Relaxed structures from a DFT study of the reaction AsH3(g) → AsH2* + H* (dissociative adsorption; AsH2 goes to the Si atom and H to the C atom) at the two atoms of one dimer (bare Si and bare C) on clean Si(001)-2×1

They can include metastable forms and reference structures, such as a clean host or a free molecule. Learned potentials proposed many of the starting structures, and made any amorphous part.

A slab (AsCH35Si111), relaxed in r2SCAN+rVV10 with the first 64 atoms held:
148
Lattice="15.3748 0 0 0 15.3748 0 0 0 25" pbc="T T F"
H 1.922 0.789 6
H 5.766 0.789 6
H 9.609 0.789 6
H 13.453 0.789 6
H 1.922 3.055 6
H 5.766 3.055 6
H 9.609 3.055 6
H 13.453 3.055 6
H 1.922 4.633 6
H 5.766 4.633 6
H 9.609 4.633 6
H 13.453 4.633 6
H 1.922 6.899 6
H 5.766 6.899 6
H 9.609 6.899 6
H 13.453 6.899 6
H 1.922 8.476 6
H 5.766 8.476 6
H 9.609 8.476 6
H 13.453 8.476 6
H 1.922 10.742 6
H 5.766 10.742 6
H 9.609 10.742 6
H 13.453 10.742 6
H 1.922 12.32 6
H 5.766 12.32 6
H 9.609 12.32 6
H 13.453 12.32 6
H 1.922 14.586 6
H 5.766 14.586 6
H 9.609 14.586 6
H 13.453 14.586 6
Si 1.922 1.922 6.968
Si 5.766 1.922 6.968
Si 9.609 1.922 6.968
Si 13.453 1.922 6.968
Si 1.922 5.766 6.968
Si 5.766 5.766 6.968
Si 9.609 5.766 6.968
Si 13.453 5.766 6.968
Si 1.922 9.609 6.968
Si 5.766 9.609 6.968
Si 9.609 9.609 6.968
Si 13.453 9.609 6.968
Si 1.922 13.453 6.968
Si 5.766 13.453 6.968
Si 9.609 13.453 6.968
Si 13.453 13.453 6.968
Si 0 1.922 8.327
Si 3.844 1.922 8.327
Si 7.687 1.922 8.327
Si 11.531 1.922 8.327
Si 0 5.766 8.327
Si 3.844 5.766 8.327
Si 7.687 5.766 8.327
Si 11.531 5.766 8.327
Si 0 9.609 8.327
Si 3.844 9.609 8.327
Si 7.687 9.609 8.327
Si 11.531 9.609 8.327
Si 0 13.453 8.327
Si 3.844 13.453 8.327
Si 7.687 13.453 8.327
Si 11.531 13.453 8.327
Si 3.907 0 9.684
Si 7.669 0 9.687
Si 11.582 0 9.69
Si 15.348 0 9.69
Si 3.863 3.847 9.692
Si 7.615 3.842 9.675
Si 11.558 3.84 9.677
Si 15.301 3.85 9.693
Si -0.001 7.687 9.678
Si 3.917 7.687 9.681
Si 7.683 7.687 9.682
Si 11.603 7.687 9.673
Si 3.863 11.528 9.691
Si 7.615 11.533 9.675
Si 11.558 11.535 9.677
Si 15.3 11.524 9.693
Si 1.948 0 10.938
Si 1.887 3.846 10.943
Si 9.582 3.8 10.9
Si 1.964 7.687 10.94
Si 9.656 7.688 10.934
Si 1.887 11.528 10.943
Si 9.581 11.576 10.901
Si 9.628 0.001 10.96
Si 5.794 0 11.145
Si 5.806 7.687 11.139
Si 13.496 7.688 11.119
Si 13.466 0 11.152
Si 5.743 3.854 11.154
Si 13.409 3.863 11.168
Si 5.743 11.52 11.154
Si 13.409 11.512 11.168
Si 9.606 5.707 12.195
Si 9.606 9.668 12.196
Si 1.918 1.921 12.266
Si 9.598 1.923 12.272
Si 1.925 5.769 12.271
Si 1.925 9.606 12.272
Si 1.918 13.453 12.266
Si 9.598 13.453 12.272
Si 5.77 1.927 12.553
Si 13.438 1.93 12.56
Si 5.795 5.784 12.568
Si 13.425 5.813 12.573
Si 5.794 9.591 12.567
Si 13.424 9.562 12.573
Si 5.77 13.448 12.553
Si 13.438 13.445 12.561
Si 3.738 1.817 13.797
Si 11.399 1.896 13.8
Si 0.101 2.026 13.801
Si 7.794 2.047 13.812
Si 0.1 5.674 13.805
Si 7.868 5.673 13.769
Si 3.75 5.878 13.806
Si 11.359 6.07 13.792
Si 11.359 9.305 13.792
Si 3.75 9.498 13.805
Si 0.1 9.699 13.805
Si 7.867 9.7 13.769
Si 0.101 13.346 13.801
Si 7.793 13.327 13.812
Si 11.398 13.48 13.8
Si 3.737 13.559 13.797
C 10.712 7.688 14.41
Si 0.994 -0.001 14.535
Si 8.656 0 14.529
Si 2.859 3.849 14.532
Si 2.859 11.527 14.532
Si 10.55 3.987 14.595
Si 1.006 7.687 14.553
Si 8.869 7.687 14.553
Si 10.551 11.388 14.596
Si 10.872 0 15.199
Si 0.633 3.848 15.246
Si 0.633 11.525 15.246
Si 3.22 0 15.257
Si 8.311 3.876 15.261
Si 3.233 7.688 15.273
Si 8.312 11.498 15.257
As 8.452 7.684 16.976
H 7.029 7.688 17.454
H 9.001 6.525 17.751
H 9.011 8.832 17.759

A slab (AsCH35Si111), relaxed in r2SCAN+rVV10 with the first 64 atoms held:
148
Lattice="15.3748 0 0 0 15.3748 0 0 0 25" pbc="T T F"
H 1.922 0.789 6
H 5.766 0.789 6
H 9.609 0.789 6
H 13.453 0.789 6
H 1.922 3.055 6
H 5.766 3.055 6
H 9.609 3.055 6
H 13.453 3.055 6
H 1.922 4.633 6
H 5.766 4.633 6
H 9.609 4.633 6
H 13.453 4.633 6
H 1.922 6.899 6
H 5.766 6.899 6
H 9.609 6.899 6
H 13.453 6.899 6
H 1.922 8.476 6
H 5.766 8.476 6
H 9.609 8.476 6
H 13.453 8.476 6
H 1.922 10.742 6
H 5.766 10.742 6
H 9.609 10.742 6
H 13.453 10.742 6
H 1.922 12.32 6
H 5.766 12.32 6
H 9.609 12.32 6
H 13.453 12.32 6
H 1.922 14.586 6
H 5.766 14.586 6
H 9.609 14.586 6
H 13.453 14.586 6
Si 1.922 1.922 6.968
Si 5.766 1.922 6.968
Si 9.609 1.922 6.968
Si 13.453 1.922 6.968
Si 1.922 5.766 6.968
Si 5.766 5.766 6.968
Si 9.609 5.766 6.968
Si 13.453 5.766 6.968
Si 1.922 9.609 6.968
Si 5.766 9.609 6.968
Si 9.609 9.609 6.968
Si 13.453 9.609 6.968
Si 1.922 13.453 6.968
Si 5.766 13.453 6.968
Si 9.609 13.453 6.968
Si 13.453 13.453 6.968
Si 0 1.922 8.327
Si 3.844 1.922 8.327
Si 7.687 1.922 8.327
Si 11.531 1.922 8.327
Si 0 5.766 8.327
Si 3.844 5.766 8.327
Si 7.687 5.766 8.327
Si 11.531 5.766 8.327
Si 0 9.609 8.327
Si 3.844 9.609 8.327
Si 7.687 9.609 8.327
Si 11.531 9.609 8.327
Si 0 13.453 8.327
Si 3.844 13.453 8.327
Si 7.687 13.453 8.327
Si 11.531 13.453 8.327
Si 3.906 0 9.685
Si 7.668 0 9.688
Si 11.583 0 9.689
Si 15.349 0 9.689
Si 3.863 3.847 9.693
Si 7.613 3.842 9.676
Si 11.556 3.841 9.676
Si 15.301 3.851 9.692
Si -0.001 7.687 9.678
Si 3.917 7.687 9.681
Si 7.683 7.687 9.683
Si 11.603 7.687 9.673
Si 3.863 11.528 9.692
Si 7.614 11.533 9.676
Si 11.557 11.534 9.675
Si 15.301 11.524 9.692
Si 1.948 0 10.94
Si 1.888 3.846 10.943
Si 9.58 3.8 10.901
Si 1.964 7.688 10.94
Si 9.656 7.687 10.934
Si 1.888 11.528 10.942
Si 9.582 11.576 10.899
Si 9.629 0 10.958
Si 5.793 0 11.148
Si 13.467 0 11.149
Si 5.805 7.687 11.14
Si 13.497 7.688 11.119
Si 5.743 3.853 11.158
Si 13.408 3.865 11.164
Si 5.742 11.522 11.157
Si 13.408 11.509 11.164
Si 9.604 5.708 12.197
Si 9.606 9.668 12.194
Si 1.916 1.922 12.269
Si 9.601 1.922 12.271
Si 1.925 5.768 12.272
Si 1.925 9.607 12.272
Si 1.916 13.452 12.268
Si 9.6 13.453 12.27
Si 5.769 1.924 12.56
Si 13.439 1.933 12.553
Si 5.794 5.784 12.571
Si 13.425 5.813 12.571
Si 5.793 9.591 12.568
Si 13.425 9.562 12.571
Si 13.439 13.441 12.554
Si 5.769 13.45 12.56
Si 3.732 1.816 13.804
Si 11.404 1.895 13.795
Si 0.095 2.033 13.799
Si 7.799 2.042 13.814
Si 0.1 5.673 13.804
Si 7.868 5.674 13.773
Si 3.748 5.878 13.809
Si 11.36 6.07 13.79
Si 11.36 9.304 13.791
Si 3.748 9.499 13.807
Si 0.1 9.702 13.804
Si 7.868 9.701 13.767
Si 0.096 13.339 13.799
Si 7.799 13.33 13.814
Si 11.403 13.478 13.795
Si 3.732 13.56 13.804
C 10.712 7.687 14.409
Si 0.969 -0.001 14.533
Si 2.852 3.85 14.533
Si 2.85 11.527 14.532
Si 8.68 15.373 14.527
Si 10.556 3.985 14.593
Si 1.004 7.687 14.552
Si 8.869 7.689 14.553
Si 10.553 11.388 14.593
Si 10.897 -0.001 15.203
Si 3.192 0.001 15.258
Si 0.626 3.849 15.254
Si 8.318 3.872 15.256
Si 3.231 7.689 15.276
Si 0.624 11.524 15.257
Si 8.315 11.498 15.257
As 8.465 7.719 16.978
H 7.056 7.87 17.473
H 8.893 6.5 17.739
H 9.153 8.793 17.764

A slab (AsCH35Si111), relaxed in r2SCAN+rVV10 with the first 64 atoms held:
148
Lattice="15.3748 0 0 0 15.3748 0 0 0 25" pbc="T T F"
H 1.922 0.789 6
H 5.766 0.789 6
H 9.609 0.789 6
H 13.453 0.789 6
H 1.922 3.055 6
H 5.766 3.055 6
H 9.609 3.055 6
H 13.453 3.055 6
H 1.922 4.633 6
H 5.766 4.633 6
H 9.609 4.633 6
H 13.453 4.633 6
H 1.922 6.899 6
H 5.766 6.899 6
H 9.609 6.899 6
H 13.453 6.899 6
H 1.922 8.476 6
H 5.766 8.476 6
H 9.609 8.476 6
H 13.453 8.476 6
H 1.922 10.742 6
H 5.766 10.742 6
H 9.609 10.742 6
H 13.453 10.742 6
H 1.922 12.32 6
H 5.766 12.32 6
H 9.609 12.32 6
H 13.453 12.32 6
H 1.922 14.586 6
H 5.766 14.586 6
H 9.609 14.586 6
H 13.453 14.586 6
Si 1.922 1.922 6.968
Si 5.766 1.922 6.968
Si 9.609 1.922 6.968
Si 13.453 1.922 6.968
Si 1.922 5.766 6.968
Si 5.766 5.766 6.968
Si 9.609 5.766 6.968
Si 13.453 5.766 6.968
Si 1.922 9.609 6.968
Si 5.766 9.609 6.968
Si 9.609 9.609 6.968
Si 13.453 9.609 6.968
Si 1.922 13.453 6.968
Si 5.766 13.453 6.968
Si 9.609 13.453 6.968
Si 13.453 13.453 6.968
Si 0 1.922 8.327
Si 3.844 1.922 8.327
Si 7.687 1.922 8.327
Si 11.531 1.922 8.327
Si 0 5.766 8.327
Si 3.844 5.766 8.327
Si 7.687 5.766 8.327
Si 11.531 5.766 8.327
Si 0 9.609 8.327
Si 3.844 9.609 8.327
Si 7.687 9.609 8.327
Si 11.531 9.609 8.327
Si 0 13.453 8.327
Si 3.844 13.453 8.327
Si 7.687 13.453 8.327
Si 11.531 13.453 8.327
Si 3.907 0 9.683
Si 7.673 0 9.691
Si 11.585 0 9.69
Si 15.35 0 9.69
Si 3.862 3.847 9.692
Si 7.613 3.841 9.674
Si 11.559 3.839 9.676
Si 15.301 3.85 9.693
Si 3.916 7.687 9.683
Si 7.676 7.687 9.679
Si 11.599 7.687 9.673
Si 15.372 7.687 9.679
Si 3.862 11.528 9.691
Si 7.614 11.534 9.674
Si 11.56 11.536 9.675
Si 15.301 11.525 9.693
Si 1.95 0 10.938
Si 1.887 3.847 10.944
Si 9.582 3.796 10.896
Si 1.963 7.687 10.942
Si 9.647 7.686 10.925
Si 1.887 11.527 10.944
Si 9.583 11.583 10.895
Si 9.635 0.001 10.964
Si 5.795 0 11.145
Si 5.805 7.686 11.144
Si 13.492 7.687 11.121
Si 13.468 0 11.154
Si 5.743 3.854 11.156
Si 13.409 3.862 11.168
Si 5.742 11.521 11.154
Si 13.409 11.513 11.168
Si 9.597 5.709 12.188
Si 9.602 9.667 12.18
Si 1.919 1.921 12.266
Si 9.602 1.925 12.276
Si 1.923 5.768 12.274
Si 1.924 9.606 12.274
Si 1.919 13.453 12.266
Si 9.601 13.452 12.278
Si 5.769 1.926 12.554
Si 13.441 1.93 12.562
Si 5.794 5.781 12.575
Si 13.423 5.811 12.574
Si 5.792 9.593 12.57
Si 13.423 9.564 12.574
Si 5.768 13.448 12.554
Si 13.441 13.445 12.563
Si 3.737 1.817 13.799
Si 11.405 1.891 13.809
Si 0.104 2.027 13.803
Si 7.794 2.043 13.812
Si 0.098 5.671 13.807
Si 7.866 5.657 13.786
Si 3.748 5.877 13.81
Si 11.345 6.051 13.777
Si 11.346 9.325 13.776
Si 3.748 9.499 13.81
Si 0.098 9.701 13.807
Si 7.867 9.717 13.77
Si 0.104 13.346 13.803
Si 7.792 13.328 13.814
Si 11.405 13.485 13.81
Si 3.736 13.559 13.799
C 10.667 7.688 14.35
Si 0.996 -0.001 14.537
Si 2.857 3.849 14.536
Si 8.856 7.689 14.476
Si 2.857 11.527 14.536
Si 8.658 15.373 14.53
Si 10.535 3.968 14.594
Si 1.001 7.686 14.551
Si 10.536 11.407 14.593
Si 10.875 0.001 15.211
Si 3.222 0 15.26
Si 0.63 3.847 15.252
Si 8.301 3.861 15.279
Si 3.227 7.688 15.275
Si 0.631 11.526 15.251
Si 8.301 11.503 15.271
H 8.626 7.913 16.443
H 6.451 8.122 16.668
H 7.431 6.265 17.258
As 7.587 7.738 17.603
